Relaxed crystal structures

NaOs2O2Br6 (Immm), relaxed in rev-vdW-DF2:
{"group": "Immm", "cell": {"a": 3.691, "b": 11.087, "c": 12.46}, "sites": [["Na", "2a", 0, 0, 0], ["Os", "4h", 0, 0.1711, 0.5], ["O", "4g", 0, 0.3313, 0], ["Br", "4i", 0, 0, 0.3607], ["Br", "8l", 0, 0.3349, 0.361]]}

RbNaO (P4/nmm), relaxed in rev-vdW-DF2:
{"group": "P4/nmm", "origin": 2, "cell": {"a": 4.061, "c": 6.559}, "sites": [["Na", "2a", 0.75, 0.25, 0], ["O", "2c", 0.25, 0.25, 0.196], ["Rb", "2c", 0.25, 0.25, 0.6412]]}

NaOH (Cmcm), relaxed in rev-vdW-DF2:
{"group": "Cmcm", "cell": {"a": 3.409, "b": 11.182, "c": 3.397}, "sites": [["Na", "4c", 0, 0.1612, 0.25], ["O", "4c", 0, 0.3678, 0.25], ["H", "4c", 0, 0.4548, 0.25]]}

CsNaO (R-3m), relaxed in rev-vdW-DF2:
{"group": "R-3m", "cell": {"a": 4.004, "c": 30.217}, "sites": [["Cs", "6c", 0, 0, 0.1049], ["O", "6c", 0, 0, 0.2807], ["Na", "6c", 0, 0, 0.3591]]}

CsNa3O2 (R-3m), relaxed in rev-vdW-DF2:
{"group": "R-3m", "cell": {"a": 3.963, "c": 49.488}, "sites": [["Cs", "6c", 0, 0, 0.2045], ["O", "6c", 0, 0, 0.0966], ["O", "6c", 0, 0, 0.3655], ["Na", "6c", 0, 0, 0.3172], ["Na", "6c", 0, 0, 0.0482], ["Na", "6c", 0, 0, 0.4135]]}

CsNaBaO2 (P-3m1), relaxed in rev-vdW-DF2:
{"group": "P-3m1", "cell": {"a": 3.957, "c": 16.415}, "sites": [["Cs", "2d", "1/3", "2/3", 0.3862], ["Ba", "2c", 0, 0, 0.1928], ["Na", "2d", "1/3", "2/3", 0.9529], ["O", "2d", "1/3", "2/3", 0.0982], ["O", "2d", "1/3", "2/3", 0.7127]]}

NaNbOCl4 (P1), relaxed in rev-vdW-DF2:
{"group": "P1", "cell": {"a": 3.96, "b": 7.078, "c": 6.603, "alpha": 97.42, "beta": 107.36, "gamma": 104.78}, "sites": [["Nb", "1a", 0.063, 0, 0], ["O", "1a", 0.5192, 0.0126, 0.0002], ["Na", "1a", 0.7086, 0.4363, -0.0023], ["Cl", "1a", 0.2818, 0.3188, 0.2646], ["Cl", "1a", 0.0601, 0.825, 0.2812], ["Cl", "1a", 0.7288, 0.7045, 0.7251], ["Cl", "1a", 0.9605, 0.2008, 0.7268]]}

NaReOCl4 (P1), relaxed in r2SCAN+rVV10:
{"group": "P1", "cell": {"a": 3.886, "b": 7.071, "c": 6.413, "alpha": 99.38, "beta": 107.52, "gamma": 103.62}, "sites": [["Re", "1a", 0.075, 0.005, 0], ["O", "1a", 0.5125, 0.0093, -0.0001], ["Na", "1a", 0.6715, 0.4496, -0.0017], ["Cl", "1a", 0.2461, 0.3114, 0.2713], ["Cl", "1a", 0.0359, 0.8316, 0.2737], ["Cl", "1a", 0.7117, 0.708, 0.7262], ["Cl", "1a", 0.9229, 0.1886, 0.7282]]}

NaNbOBr4 (P1), relaxed in rev-vdW-DF2:
{"group": "P1", "cell": {"a": 3.956, "b": 7.439, "c": 7.03, "alpha": 98.44, "beta": 106.15, "gamma": 103.81}, "sites": [["Nb", "1a", 0.063, 0, 0], ["O", "1a", 0.5203, 0.01, 0], ["Na", "1a", 0.7054, 0.4421, -0.0026], ["Br", "1a", 0.2834, 0.3232, 0.2678], ["Br", "1a", 0.0666, 0.8288, 0.2841], ["Br", "1a", 0.7322, 0.7014, 0.7224], ["Br", "1a", 0.9591, 0.199, 0.7237]]}

NaNbOBr4 (C2), relaxed in rev-vdW-DF2:
{"group": "C2", "cell": {"a": 13.236, "b": 3.929, "c": 7.226, "beta": 104.62}, "sites": [["Na", "2a", 0, 0.99, 0], ["Nb", "2b", 0, 0.5405, 0.5], ["O", "2b", 0, -0.0022, 0.5], ["Br", "4c", 0.144, 0.4841, 0.325], ["Br", "4c", 0.136, 0.4862, 0.824]]}

NaMoOCl5 (P1), relaxed in r2SCAN+rVV10:
{"group": "P1", "cell": {"a": 6.302, "b": 6.352, "c": 6.54, "alpha": 118.38, "beta": 94.09, "gamma": 115.46}, "sites": [["Mo", "1a", 0.033, 0.04, 0.021], ["Na", "1a", 0.3516, 0.624, -0.0048], ["O", "1a", 0.2828, 0.3724, 0.1858], ["Cl", "1a", 0.7862, 0.158, 0.2446], ["Cl", "1a", 0.12, 0.889, 0.2612], ["Cl", "1a", 0.6498, 0.5538, 0.742], ["Cl", "1a", 0.2338, 0.8529, 0.7661], ["Cl", "1a", 0.8856, 0.1125, 0.7348]]}

NaNbOBr4 (P1), relaxed in r2SCAN+rVV10:
{"group": "P1", "cell": {"a": 3.957, "b": 7.441, "c": 7.015, "alpha": 97.68, "beta": 106.42, "gamma": 105.43}, "sites": [["Nb", "1a", 0.063, 0, 0], ["O", "1a", 0.5154, 0.0108, 0], ["Na", "1a", 0.7262, 0.4407, -0.0025], ["Br", "1a", 0.2974, 0.323, 0.2674], ["Br", "1a", 0.0529, 0.8259, 0.2825], ["Br", "1a", 0.7095, 0.701, 0.7233], ["Br", "1a", 0.964, 0.2007, 0.7247]]}
